Relaxed crystal structures

KMnCl3 (Pnma), relaxed in r2SCAN+U:
{"group": "Pnma", "cell": {"a": 8.834, "b": 3.878, "c": 14.397}, "sites": [["K", "4c", 0.0645, 0.25, 0.1768], ["Mn", "4c", 0.3333, 0.25, 0.9458], ["Cl", "4c", 0.2177, 0.25, 0.7925], ["Cl", "4c", 0.3278, 0.25, 0.5081], ["Cl", "4c", 0.4803, 0.25, 0.1002]]}

CsMnCl3 (R-3m), relaxed in r2SCAN+U:
{"group": "R-3m", "cell": {"a": 7.334, "c": 27.511}, "sites": [["Cs", "3a", 0, 0, 0], ["Cs", "6c", 0, 0, 0.2197], ["Mn", "3b", 0, 0, 0.5], ["Mn", "6c", 0, 0, 0.384], ["Cl", "9e", 0.5, 0, 0], ["Cl", "18h", 0.1571, 0.8429, 0.5573]]}

Li2MnCl4 (Imma), relaxed in r2SCAN+U:
{"group": "Imma", "cell": {"a": 7.362, "b": 7.495, "c": 10.453}, "sites": [["Li", "4d", 0.25, 0.25, 0.75], ["Li", "4e", 0, 0.25, 0.3605], ["Mn", "4a", 0, 0, 0], ["Cl", "8h", 0, 0.9847, 0.2394], ["Cl", "8i", 0.2396, 0.25, 0.998]]}

Li2MnCl4 (Fd-3m), relaxed in r2SCAN+U:
{"group": "Fd-3m", "origin": 2, "cell": {"a": 10.507}, "sites": [["Mn", "8a", 0.125, 0.125, 0.125], ["Li", "16d", 0.5, 0.5, 0.5], ["Cl", "32e", 0.2561, 0.2561, 0.2561]]}

SrMnCl4 (I41/a), relaxed in r2SCAN+U:
{"group": "I4_1/a", "origin": 2, "cell": {"a": 6.662, "c": 14.309}, "sites": [["Mn", "4a", 0, 0.25, 0.125], ["Sr", "4b", 0, 0.25, 0.625], ["Cl", "16f", 0.1673, 0.9875, 0.2094]]}

BeMnCl4 (I-4), relaxed in r2SCAN+U:
{"group": "I-4", "cell": {"a": 5.565, "c": 9.682}, "sites": [["Mn", "2a", 0, 0, 0], ["Be", "2c", 0, 0.5, 0.25], ["Cl", "8g", 0.218, 0.2891, 0.1331]]}

BeMnCl4 (Cmcm), relaxed in r2SCAN+U:
{"group": "Cmcm", "cell": {"a": 6.863, "b": 9.826, "c": 7.662}, "sites": [["Mn", "4a", 0, 0, 0], ["Be", "4c", 0, 0.3511, 0.25], ["Cl", "8f", 0, 0.2511, 0.0261], ["Cl", "8g", 0.2431, 0.4841, 0.25]]}

BeMnCl4 (Pc), relaxed in r2SCAN+U:
{"group": "Pn", "cell": {"a": 6.034, "b": 6.284, "c": 7.833, "beta": 90.44}, "sites": [["Mn", "2a", 0.375, 0.822, 0.125], ["Be", "2a", 0.8696, 0.675, 0.8741], ["Cl", "2a", 0.9785, 0.8197, 0.0912], ["Cl", "2a", 0.5329, 0.6897, 0.8677], ["Cl", "2a", 0.9904, 0.816, 0.6604], ["Cl", "2a", 0.9763, 0.3684, 0.8771]]}
